Relaxed structures from a DFT study of an O vacancy holding one H in amorphous In-Ga-Zn oxide (In:Ga:Zn = 3:1:1)

They can include metastable forms and reference structures, such as a clean host or a free molecule. Learned potentials proposed many of the starting structures, and made any amorphous part.

A periodic cell (Ga14HIn42O97Zn14, charge +1), relaxed in r2SCAN:
168
Lattice="12.9117 0 0 0 12.9117 0 0 0 12.9117" pbc="T T T"
O 7.885 2.835 0.018
O 10.65 3.052 0.098
O 0.648 3.356 0.136
O 12.314 5.932 0.168
O 10.08 7.938 0.285
O 2.129 8.275 0.383
In 12.112 1.647 0.726
O 10.879 12.752 0.703
O 9.031 5.602 0.76
O 4.895 8.86 0.825
O 7.985 12.473 0.791
In 6.075 11.273 0.877
In 3.676 6.931 1.03
Zn 8.555 9.03 1.035
O 0.865 0.441 1.171
O 3.804 11.464 1.198
O 12.047 9.541 1.26
In 0.934 5.211 1.427
In 12.783 11.532 1.446
In 3.882 0.732 1.452
In 7.01 1.517 1.462
Ga 7.17 6.06 1.451
O 3.06 2.786 1.707
In 9.249 3.712 1.669
In 10.95 6.485 1.654
O 5.326 5.875 1.825
Zn 0.869 8.605 1.816
O 5.741 0.112 2.277
O 7.42 7.74 2.389
O 9.277 10.238 2.379
In 9.518 12.439 2.377
O 8.974 1.718 2.499
O 10.966 4.549 2.456
O 5.936 3.012 2.552
O 0.173 6.966 2.63
O 2.761 5.832 2.69
O 7.863 4.896 2.843
O 1.118 10.372 2.833
In 4.198 4.188 2.861
In 5.527 8.688 2.88
O 6.407 10.551 2.947
Zn 10.983 9.655 3.043
Zn 2.995 11.029 2.975
O 12.294 1.808 3.061
In 1.571 2.08 3.166
O 11.424 11.727 3.165
O 2.888 0.218 3.277
O 0.845 4.151 3.343
O 10.163 7.442 3.333
O 3.545 9.103 3.332
Zn 8.086 10.287 3.93
Ga 6.764 3.952 4.006
Zn 6.239 12.325 3.976
In 11.798 3.71 4.107
In 1.323 6.102 4.313
In 8.307 7.212 4.26
O 8.29 12.254 4.283
Zn 9.143 2.087 4.386
In 12.208 0.129 4.543
O 3.214 2.843 4.513
O 5.174 4.656 4.742
O 11.796 9.027 4.705
Ga 11.267 7.3 4.825
O 7.295 2.404 4.906
In 0.726 9.901 4.867
O 5.63 8.215 5.016
O 1.132 0.988 5.123
O 12.201 5.767 5.059
O 9.961 3.646 5.241
In 3.358 0.807 5.313
O 7.55 5.64 5.339
O 10.464 0.955 5.403
In 3.613 8.659 5.395
O 8.188 9.067 5.399
O 5.062 12.561 5.412
O 1.622 7.842 5.529
O 2.585 10.565 5.524
Zn 5.726 6.343 5.695
O 12.775 11.534 5.9
O 12.452 3.091 6.121
O 9.939 7.203 6.139
In 9.175 12.477 6.237
In 3.523 4.062 6.254
O 1.624 5.177 6.544
In 9.047 5.022 6.635
O 3.952 6.261 6.592
Ga 0.814 1.951 6.671
Ga 6.972 2.134 6.66
Ga 9.566 8.948 6.847
Zn 6.587 9.075 6.808
O 10.084 10.767 6.77
Zn 10.584 2.39 6.924
In 12.518 5.034 7.021
O 2.59 2.173 7.098
O 7.53 0.359 7.214
O 5.288 1.735 7.268
Ga 2.51 10.649 7.383
In 5.422 12.42 7.462
O 7.952 3.369 7.558
O 6.229 7.216 7.564
O 3.344 8.971 7.589
O 3.247 12.32 7.619
In 2.209 7.018 7.666
In 11.985 10.973 7.714
O 10.777 4.198 7.802
H 12.187 6.648 7.784
O 5.793 10.437 7.97
O 4.643 4.197 8.079
O 10.025 0.987 8.237
O 8.287 9.141 8.176
O 0.273 1.184 8.28
O 0.977 10.283 8.328
Ga 4.985 6.012 8.376
O 11.039 9.019 8.399
O 8.847 5.761 8.601
In 2.254 0.8 8.846
Ga 5.04 2.603 8.902
In 7.555 7.397 9.182
In 8.054 0.715 9.308
Zn 7.47 4.243 9.274
O 3.631 6.844 9.304
Zn 4.202 8.774 9.394
Ga 10.209 4.662 9.496
O 1.05 6.854 9.498
In 12.003 7.527 9.563
O 5.929 12.788 9.564
O 11.788 11.692 9.654
In 11.575 0.972 9.77
O 6.277 5.701 9.782
In 9.673 9.915 9.808
O 3.732 1.827 9.893
O 6.674 2.484 9.885
In 6.401 10.762 10.063
O 8.364 11.579 10.161
O 11.181 3.156 10.324
O 5.996 8.725 10.327
In 0.82 10.561 10.435
O 9.026 8.006 10.52
O 2.155 12.387 10.46
O 11.09 5.913 10.58
O 2.707 9.321 10.702
O 8.843 4.348 10.827
O 9.37 1.08 10.977
In 4.409 0.221 11.145
O 12.479 8.874 11.109
In 2.35 7.178 11.163
Zn 5.413 5.596 11.52
O 12.704 1.01 11.564
Ga 9.349 2.777 11.698
O 5.005 11.175 11.721
Zn 6.194 2.711 11.835
In 9.128 6.456 11.82
O 10.221 10.406 11.79
O 4.701 3.885 11.876
In 12.071 4.303 11.851
O 4.38 7.161 11.916
Ga 1.33 0.136 12.133
In 9.361 12.216 12.148
Ga 5.993 8.339 12.236
O 2.892 1.143 12.444
O 6.977 6.712 12.51
Ga 11.322 9.147 12.522
O 1.12 11.154 12.517
In 2.817 3.332 12.555
O 5.552 1.08 12.736
O 2.359 5.493 12.697
In 3.187 10.067 12.667
O 7.212 9.73 12.765

A periodic cell (Ga14HIn42O97Zn14, charge +1), relaxed in HSE06:
168
Lattice="12.9117 0 0 0 12.9117 0 0 0 12.9117" pbc="T T T"
O 7.849 2.855 0.034
O 10.632 3.045 0.083
O 0.64 3.376 0.135
O 12.278 5.908 0.177
O 10.092 7.943 0.29
O 2.14 8.29 0.394
In 12.099 1.651 0.705
O 10.877 12.752 0.688
O 9.023 5.61 0.781
O 4.886 8.824 0.843
O 7.999 12.466 0.769
In 6.08 11.275 0.865
In 3.673 6.925 1.013
Zn 8.551 9.009 1.055
O 0.845 0.466 1.175
O 12.053 9.58 1.246
O 3.813 11.473 1.167
In 3.906 0.759 1.433
In 7.013 1.502 1.445
In 0.922 5.227 1.41
In 12.788 11.558 1.444
Ga 7.141 6.042 1.47
O 3.039 2.802 1.7
In 9.248 3.712 1.671
In 10.936 6.478 1.665
O 5.294 5.829 1.795
Zn 0.864 8.631 1.81
O 5.752 0.093 2.246
O 7.391 7.712 2.427
O 9.287 10.237 2.381
In 9.518 12.437 2.352
O 8.964 1.713 2.486
O 5.857 2.93 2.544
O 10.936 4.553 2.478
O 0.165 6.975 2.6
O 2.75 5.85 2.678
O 7.808 4.813 2.811
O 1.108 10.406 2.845
In 4.171 4.2 2.853
In 5.513 8.706 2.891
O 6.402 10.55 2.939
Zn 2.992 11.053 2.931
Zn 11.008 9.683 3.026
O 12.284 1.831 3.063
In 1.546 2.096 3.129
O 2.9 0.259 3.238
O 11.422 11.767 3.157
O 0.83 4.177 3.322
O 10.165 7.433 3.348
O 3.556 9.165 3.357
Zn 8.079 10.29 3.912
Ga 6.716 3.862 3.953
Zn 6.218 12.324 3.964
In 11.804 3.728 4.111
In 1.309 6.13 4.271
In 8.321 7.257 4.285
O 8.286 12.248 4.262
Zn 9.158 2.09 4.378
In 12.194 0.156 4.549
O 3.182 2.897 4.492
O 5.194 4.635 4.719
O 11.843 9.029 4.66
Ga 11.28 7.321 4.831
O 7.305 2.38 4.902
In 0.717 9.966 4.881
O 5.592 8.207 5.019
O 1.129 0.993 5.088
O 12.222 5.789 5.063
In 3.379 0.875 5.238
O 9.976 3.641 5.244
O 7.587 5.697 5.344
O 10.446 0.942 5.419
In 3.592 8.676 5.395
O 8.18 9.091 5.406
O 5.037 12.594 5.403
O 1.653 7.8 5.523
O 2.55 10.546 5.591
Zn 5.733 6.326 5.681
O 12.715 11.555 5.921
O 12.471 3.095 6.116
O 9.976 7.253 6.153
In 9.169 12.435 6.187
In 3.522 4.063 6.256
Ga 0.854 1.965 6.642
In 9.037 5.009 6.63
O 1.628 5.141 6.623
O 3.966 6.2 6.599
Ga 7.009 2.111 6.659
Zn 6.569 9.048 6.812
O 10.079 10.766 6.816
Zn 10.593 2.398 6.934
Ga 9.556 8.957 6.865
O 2.65 2.103 7.028
In 12.523 5.042 7.018
O 7.583 0.347 7.213
O 5.338 1.707 7.274
Ga 2.514 10.595 7.447
O 7.964 3.364 7.543
In 5.417 12.423 7.453
O 6.205 7.197 7.575
O 3.355 8.924 7.603
In 2.227 6.978 7.668
O 3.288 12.225 7.741
O 10.779 4.235 7.783
H 12.217 6.666 7.788
In 11.979 10.978 7.761
O 5.838 10.461 7.94
O 4.653 4.154 8.068
O 8.278 9.087 8.187
O 10.068 1.038 8.299
O 0.343 1.259 8.28
O 0.961 10.237 8.347
Ga 4.977 5.968 8.37
O 11.02 9.044 8.478
O 8.837 5.742 8.598
In 2.282 0.772 8.831
Ga 5.069 2.572 8.896
In 7.525 7.349 9.178
In 8.087 0.692 9.305
Zn 7.493 4.225 9.276
O 3.629 6.794 9.308
Zn 4.194 8.716 9.427
Ga 10.239 4.681 9.491
O 1.067 6.869 9.51
In 12.041 7.55 9.577
O 5.949 12.791 9.556
O 11.937 11.787 9.655
In 11.65 1.032 9.758
O 6.268 5.667 9.779
In 9.574 9.832 9.839
O 3.752 1.795 9.869
O 6.69 2.478 9.889
In 6.376 10.769 10.035
O 8.355 11.554 10.161
O 11.277 3.209 10.281
O 5.984 8.739 10.338
In 0.819 10.593 10.446
O 2.168 12.405 10.48
O 11.068 5.963 10.576
O 8.902 7.982 10.575
O 2.704 9.321 10.718
O 8.882 4.333 10.825
O 9.338 1.086 11
In 4.404 0.211 11.138
O 12.501 8.886 11.13
In 2.343 7.185 11.17
Zn 5.393 5.594 11.516
O 12.718 1.041 11.578
Ga 9.293 2.767 11.727
O 5.016 11.18 11.712
Zn 6.155 2.706 11.825
In 12.061 4.305 11.849
In 9.128 6.44 11.842
O 10.228 10.403 11.753
O 4.665 3.884 11.873
O 4.368 7.166 11.907
Ga 1.339 0.155 12.138
In 9.377 12.211 12.129
Ga 5.996 8.329 12.246
O 2.897 1.163 12.447
O 6.96 6.694 12.534
Ga 11.326 9.158 12.519
O 1.128 11.18 12.526
In 2.796 3.345 12.563
O 5.546 1.072 12.727
O 2.338 5.51 12.694
In 3.189 10.067 12.662
O 7.196 9.712 12.807

A periodic cell (Ga14HIn42O97Zn14, net moment 1 μB), relaxed in r2SCAN:
168
Lattice="12.9117 0 0 0 12.9117 0 0 0 12.9117" pbc="T T T"
O 7.909 2.828 0.016
O 0.647 3.419 0.037
O 2.425 5.459 0.018
O 10.65 3.097 0.168
O 12.296 5.978 0.244
O 10.071 7.939 0.292
O 2.114 8.267 0.474
In 12.128 1.734 0.617
O 10.909 12.759 0.691
O 8.984 5.616 0.809
O 4.868 8.827 0.832
O 8.013 12.456 0.767
In 6.078 11.291 0.861
Zn 8.553 9.044 1.012
In 3.672 6.92 1.114
O 0.829 0.513 1.2
O 3.817 11.49 1.17
O 12.047 9.553 1.28
In 7.038 1.507 1.441
In 3.928 0.772 1.479
In 0.88 5.195 1.488
Ga 7.151 6.031 1.498
In 12.75 11.576 1.46
O 3.021 2.773 1.743
In 9.266 3.699 1.687
In 10.901 6.479 1.681
O 5.317 5.862 1.9
Zn 0.835 8.604 1.886
O 5.775 0.105 2.28
O 7.426 7.728 2.398
O 9.283 10.234 2.371
In 9.528 12.443 2.364
O 8.961 1.692 2.525
O 5.854 2.952 2.533
O 10.909 4.593 2.573
O 0.144 6.969 2.717
O 2.772 5.853 2.811
O 1.103 10.412 2.848
In 4.141 4.179 2.91
O 7.827 4.82 2.872
In 5.552 8.702 2.868
O 6.435 10.557 2.936
Zn 2.979 11.092 2.941
O 12.256 1.81 3.143
Zn 10.98 9.644 3.059
In 1.524 2.038 3.167
O 11.405 11.727 3.189
O 2.894 0.215 3.275
O 3.596 9.232 3.319
O 0.815 4.13 3.353
O 10.164 7.462 3.373
Zn 8.102 10.28 3.929
Ga 6.705 3.855 3.972
Zn 6.249 12.321 3.987
In 11.784 3.716 4.178
In 8.302 7.252 4.281
O 8.294 12.232 4.304
Zn 9.137 2.069 4.408
In 1.315 6.088 4.358
O 3.188 2.813 4.525
In 12.164 0.14 4.582
O 11.799 9.033 4.732
O 5.186 4.607 4.783
O 7.272 2.349 4.904
Ga 11.29 7.293 4.851
In 0.71 9.956 4.882
O 5.632 8.22 5.011
O 1.127 0.944 5.15
O 12.208 5.772 5.201
In 3.342 0.78 5.325
O 9.93 3.622 5.294
O 7.54 5.734 5.387
O 1.703 7.933 5.419
In 3.661 8.832 5.358
O 8.207 9.087 5.427
O 5.064 12.556 5.419
O 10.422 0.935 5.457
O 2.553 10.668 5.555
Zn 5.703 6.343 5.728
O 12.698 11.533 5.948
O 12.42 3.058 6.184
O 9.983 7.206 6.194
In 3.516 4.028 6.264
In 9.156 12.427 6.256
O 1.637 5.179 6.415
O 3.944 6.226 6.609
Ga 0.802 1.918 6.69
Ga 6.973 2.145 6.673
In 9.024 5.061 6.651
Zn 6.586 9.066 6.826
Ga 9.574 8.913 6.898
O 10.056 10.744 6.907
Zn 10.532 2.416 6.955
O 2.575 2.158 7.114
O 7.552 0.384 7.242
In 12.581 4.962 7.164
O 5.284 1.751 7.277
In 2.192 7.117 7.447
Ga 2.523 10.694 7.418
In 5.448 12.453 7.475
O 7.905 3.413 7.555
O 6.083 7.26 7.626
O 3.406 9.041 7.576
O 3.28 12.348 7.666
O 10.705 4.268 7.83
In 11.976 10.939 7.791
O 5.897 10.496 7.941
O 4.556 4.187 8.124
H 0.555 7.582 8.131
O 8.279 9.062 8.202
O 10.027 1.041 8.294
O 0.277 1.186 8.316
Ga 4.818 6.021 8.421
O 1.006 10.344 8.371
O 11.06 8.934 8.51
O 8.726 5.783 8.625
In 2.247 0.805 8.886
Ga 5.022 2.603 8.92
In 7.42 7.38 9.218
Zn 7.394 4.273 9.281
O 3.326 6.826 9.268
In 8.066 0.721 9.351
Ga 10.127 4.725 9.529
Zn 4.046 8.712 9.474
In 12.193 7.443 9.631
O 5.947 12.794 9.592
O 11.852 11.73 9.707
In 11.579 1.011 9.792
O 6.126 5.695 9.8
O 3.73 1.816 9.921
O 6.66 2.49 9.887
In 9.603 9.794 9.86
In 6.386 10.747 10.056
O 8.371 11.554 10.183
O 5.853 8.732 10.336
O 11.181 3.279 10.397
O 0.695 6.027 10.437
In 0.792 10.606 10.479
O 2.187 12.38 10.502
O 10.875 6.077 10.585
O 8.688 8.082 10.687
O 8.77 4.354 10.84
O 2.591 9.243 10.766
O 9.423 1.105 10.999
O 12.542 8.858 11.144
In 4.41 0.207 11.162
In 2.25 7.081 11.338
O 12.749 1.018 11.545
In 12.38 4.634 11.579
Zn 5.374 5.563 11.596
Ga 9.453 2.838 11.706
O 4.979 11.148 11.708
Zn 6.228 2.704 11.842
In 9.065 6.457 11.85
O 10.252 10.372 11.789
O 4.697 3.84 11.919
O 4.311 7.128 11.926
In 9.409 12.208 12.128
Ga 1.358 0.147 12.171
Ga 5.955 8.318 12.236
O 2.914 1.141 12.482
Ga 11.351 9.116 12.541
In 2.806 3.328 12.598
O 6.898 6.671 12.55
O 1.115 11.184 12.57
O 5.579 1.052 12.737
In 3.165 10.044 12.697
O 7.17 9.713 12.779

A periodic cell (Ga14HIn42O97Zn14, net moment 1 μB), relaxed in HSE06:
168
Lattice="12.9117 0 0 0 12.9117 0 0 0 12.9117" pbc="T T T"
O 7.892 2.835 0.017
O 2.413 5.468 0.037
O 10.618 3.054 0.185
O 12.254 5.933 0.259
O 10.081 7.936 0.301
In 12.129 1.734 0.516
O 2.128 8.276 0.48
O 10.909 12.753 0.665
O 8.976 5.616 0.826
O 8.023 12.449 0.754
O 4.863 8.793 0.853
In 6.081 11.291 0.86
Zn 8.554 9.028 1.037
In 3.672 6.909 1.115
O 0.792 0.543 1.182
O 3.824 11.495 1.152
O 12.053 9.587 1.262
In 7.045 1.492 1.418
In 3.949 0.8 1.475
In 0.869 5.205 1.476
Ga 7.131 6.009 1.515
In 12.748 11.602 1.455
O 2.998 2.784 1.74
In 9.259 3.687 1.689
In 10.883 6.457 1.695
O 5.293 5.798 1.853
Zn 0.831 8.621 1.876
O 5.784 0.09 2.253
In 9.536 12.449 2.341
O 7.392 7.698 2.439
O 9.291 10.24 2.379
O 8.948 1.677 2.523
O 5.785 2.872 2.525
O 10.871 4.584 2.601
O 0.153 6.969 2.69
O 7.777 4.738 2.842
O 2.783 5.87 2.83
In 4.12 4.185 2.904
In 5.543 8.726 2.882
O 1.091 10.438 2.852
O 6.432 10.562 2.936
Zn 2.971 11.115 2.913
Zn 11.004 9.675 3.042
O 2.894 0.252 3.246
O 12.275 1.815 3.226
In 1.505 2.052 3.159
O 11.406 11.769 3.179
O 0.799 4.148 3.318
O 3.607 9.278 3.335
O 10.159 7.453 3.378
Ga 6.661 3.767 3.929
Zn 8.098 10.297 3.921
Zn 6.241 12.34 3.981
In 11.79 3.724 4.187
In 1.308 6.097 4.343
In 8.315 7.294 4.307
O 8.29 12.237 4.3
Zn 9.148 2.057 4.411
O 3.161 2.844 4.516
In 12.165 0.146 4.608
O 11.835 9.029 4.683
O 5.2 4.582 4.765
Ga 11.293 7.309 4.849
O 7.277 2.32 4.905
In 0.714 9.978 4.884
O 5.599 8.218 5.015
O 1.144 0.923 5.168
O 12.21 5.787 5.19
In 3.348 0.825 5.283
O 9.94 3.608 5.301
O 7.571 5.784 5.396
O 1.716 7.926 5.414
In 3.643 8.846 5.354
O 8.191 9.113 5.436
O 5.045 12.591 5.416
O 10.415 0.913 5.483
O 2.534 10.659 5.589
Zn 5.711 6.33 5.715
O 12.662 11.517 5.955
O 12.447 3.072 6.194
O 10 7.251 6.193
In 9.146 12.399 6.232
In 3.514 4.038 6.26
O 1.642 5.185 6.385
In 9.013 5.04 6.648
O 3.96 6.192 6.616
Ga 0.834 1.934 6.684
Ga 6.991 2.127 6.675
Zn 6.565 9.05 6.838
Ga 9.558 8.926 6.908
O 10.051 10.746 6.925
Zn 10.547 2.421 6.963
O 2.615 2.135 7.086
O 7.583 0.375 7.25
In 12.58 4.985 7.159
O 5.315 1.731 7.288
In 2.207 7.099 7.433
Ga 2.525 10.669 7.446
O 7.893 3.417 7.541
In 5.442 12.457 7.473
O 6.073 7.254 7.642
O 3.412 9.023 7.576
O 3.306 12.296 7.736
O 10.698 4.279 7.825
In 11.972 10.924 7.811
O 5.918 10.515 7.932
O 4.556 4.165 8.119
H 0.583 7.605 8.139
O 8.276 9.036 8.219
O 10.045 1.079 8.339
O 0.325 1.231 8.325
Ga 4.816 5.999 8.421
O 1.001 10.336 8.388
O 11.053 8.953 8.547
O 8.721 5.773 8.617
In 2.269 0.785 8.879
Ga 5.033 2.589 8.917
In 7.413 7.353 9.219
Zn 7.406 4.265 9.282
O 3.326 6.81 9.259
In 8.077 0.704 9.354
Ga 10.14 4.74 9.526
Zn 4.048 8.684 9.486
In 12.208 7.468 9.635
O 5.962 12.793 9.591
O 11.906 11.765 9.694
In 11.616 1.021 9.767
O 6.122 5.682 9.799
O 3.746 1.788 9.908
O 6.666 2.488 9.885
In 9.561 9.752 9.877
In 6.373 10.753 10.041
O 8.364 11.533 10.184
O 11.196 3.304 10.415
O 5.855 8.745 10.353
O 0.703 6.075 10.465
In 0.8 10.619 10.488
O 2.201 12.383 10.51
O 10.88 6.102 10.57
O 8.659 8.045 10.699
O 8.788 4.364 10.844
O 2.6 9.249 10.785
O 9.393 1.103 11.012
O 12.543 8.879 11.15
In 4.418 0.203 11.164
In 2.259 7.102 11.354
O 12.773 1.013 11.511
In 12.4 4.668 11.55
Zn 5.367 5.564 11.598
Ga 9.438 2.837 11.706
O 4.999 11.159 11.711
Zn 6.209 2.709 11.835
O 10.238 10.365 11.772
O 4.669 3.839 11.904
In 9.069 6.445 11.868
O 4.303 7.128 11.927
In 9.41 12.202 12.114
Ga 1.379 0.149 12.164
Ga 5.96 8.31 12.25
O 2.922 1.146 12.489
Ga 11.345 9.126 12.538
In 2.797 3.337 12.606
O 6.893 6.663 12.569
O 1.124 11.2 12.574
O 5.575 1.058 12.732
In 3.174 10.043 12.702
O 7.157 9.696 12.826
O 0.649 3.43 12.893

A periodic cell (Ga14HIn42O97Zn14, charge -1), relaxed in r2SCAN:
168
Lattice="12.9117 0 0 0 12.9117 0 0 0 12.9117" pbc="T T T"
O 7.918 2.817 0.015
O 0.66 3.41 0.04
O 2.453 5.442 0.069
O 10.661 3.068 0.189
O 10.146 7.901 0.242
O 12.327 5.98 0.274
O 2.143 8.261 0.48
In 12.174 1.735 0.6
Zn 8.818 9.359 0.565
O 8.028 12.464 0.745
O 10.933 12.769 0.671
O 8.994 5.606 0.811
O 4.906 8.835 0.849
In 6.075 11.298 0.864
In 3.699 6.911 1.137
O 0.84 0.466 1.163
O 12.097 9.516 1.231
O 3.798 11.484 1.201
In 7.036 1.51 1.447
In 12.755 11.55 1.442
In 3.91 0.759 1.506
In 0.898 5.198 1.52
Ga 7.162 6.015 1.52
In 9.288 3.685 1.696
In 10.889 6.457 1.675
O 3.018 2.762 1.77
O 5.312 5.711 1.756
Zn 0.874 8.588 1.903
O 5.774 0.093 2.276
O 9.308 10.248 2.252
In 9.549 12.457 2.344
O 8.969 1.679 2.526
O 7.309 7.615 2.536
O 5.841 2.9 2.579
O 10.944 4.575 2.575
O 0.18 6.972 2.744
O 1.111 10.404 2.841
In 4.158 4.175 2.911
O 7.832 4.753 2.856
O 2.817 5.877 2.866
In 5.565 8.72 2.91
O 6.454 10.566 2.918
Zn 10.97 9.61 2.993
Zn 2.98 11.09 2.985
O 12.307 1.819 3.167
O 11.42 11.728 3.17
O 2.888 0.22 3.326
In 1.557 2.067 3.251
O 10.158 7.479 3.336
O 3.603 9.216 3.339
O 0.846 4.145 3.385
Zn 8.151 10.256 3.836
Ga 6.707 3.846 3.991
Zn 6.266 12.316 3.987
In 11.807 3.748 4.224
In 8.32 7.27 4.336
O 8.317 12.219 4.264
Zn 9.147 2.079 4.404
In 1.328 6.098 4.402
In 12.193 0.139 4.575
O 3.209 2.799 4.586
O 11.785 9.042 4.686
O 5.185 4.625 4.78
Ga 11.284 7.301 4.814
O 7.278 2.331 4.911
In 0.707 9.936 4.87
O 5.639 8.267 5.075
O 1.122 0.989 5.226
O 12.194 5.789 5.183
O 9.924 3.626 5.272
In 3.344 0.763 5.404
O 7.538 5.704 5.376
In 3.659 8.824 5.391
O 8.228 9.143 5.404
O 5.096 12.549 5.431
O 10.448 0.944 5.451
O 1.688 7.964 5.452
O 2.557 10.686 5.516
Zn 5.721 6.359 5.738
O 12.709 11.521 5.92
O 9.941 7.219 6.131
In 9.143 12.446 6.222
O 12.428 3.182 6.256
In 3.483 4.076 6.291
O 1.623 5.23 6.435
O 3.962 6.272 6.625
Ga 0.777 2.009 6.74
Ga 6.934 2.144 6.671
In 8.997 5.029 6.668
Zn 6.617 9.092 6.84
Zn 10.566 2.403 6.949
Ga 9.609 8.937 6.894
O 10.061 10.782 6.859
O 7.546 0.393 7.234
O 2.533 2.247 7.204
O 5.254 1.731 7.289
In 12.461 5.176 7.265
Ga 2.535 10.753 7.375
O 7.799 3.452 7.548
In 2.192 7.116 7.491
In 5.473 12.438 7.496
O 6.132 7.264 7.638
O 3.43 9.122 7.582
O 3.281 12.431 7.575
O 10.599 4.161 7.846
In 11.961 10.977 7.768
O 5.923 10.497 7.997
O 4.582 4.21 8.127
O 8.315 9.092 8.199
O 10.014 1.011 8.281
O 0.239 1.136 8.312
Ga 4.869 6.041 8.439
H 0.948 8.015 8.431
O 11.087 8.944 8.388
O 1.022 10.57 8.368
O 8.748 5.807 8.637
In 2.226 0.808 8.887
Ga 5.015 2.617 8.923
In 7.473 7.417 9.229
In 8.073 0.716 9.345
Zn 7.393 4.286 9.295
O 3.397 6.844 9.288
In 12.239 7.269 9.388
Ga 10.137 4.714 9.537
Zn 4.076 8.746 9.452
O 5.987 12.773 9.623
O 11.661 11.63 9.736
In 11.548 0.998 9.791
O 6.162 5.72 9.831
O 3.737 1.796 9.916
O 6.658 2.482 9.884
In 9.752 9.834 9.861
In 6.452 10.733 10.124
O 8.437 11.552 10.203
O 5.869 8.729 10.344
O 11.191 3.262 10.429
O 0.761 5.989 10.478
In 0.824 10.533 10.459
O 2.2 12.367 10.489
O 10.893 6.044 10.621
O 8.758 8.13 10.689
O 8.768 4.345 10.839
O 2.616 9.234 10.771
O 9.436 1.122 10.985
O 12.476 8.819 10.967
In 4.421 0.213 11.167
In 2.299 7.061 11.326
O 12.756 0.981 11.515
In 12.404 4.655 11.585
Zn 5.409 5.556 11.629
Ga 9.478 2.849 11.709
O 4.961 11.156 11.725
Zn 6.241 2.701 11.839
In 9.087 6.458 11.84
O 4.694 3.827 11.871
O 4.336 7.12 11.954
O 10.163 10.289 11.967
In 9.451 12.241 12.11
Ga 1.368 0.115 12.151
Ga 5.968 8.31 12.244
O 2.915 1.13 12.489
Ga 11.463 9.026 12.476
O 1.111 11.142 12.532
In 2.822 3.324 12.617
O 6.939 6.695 12.556
O 5.578 1.06 12.746
O 7.151 9.779 12.676
In 3.183 10.037 12.708
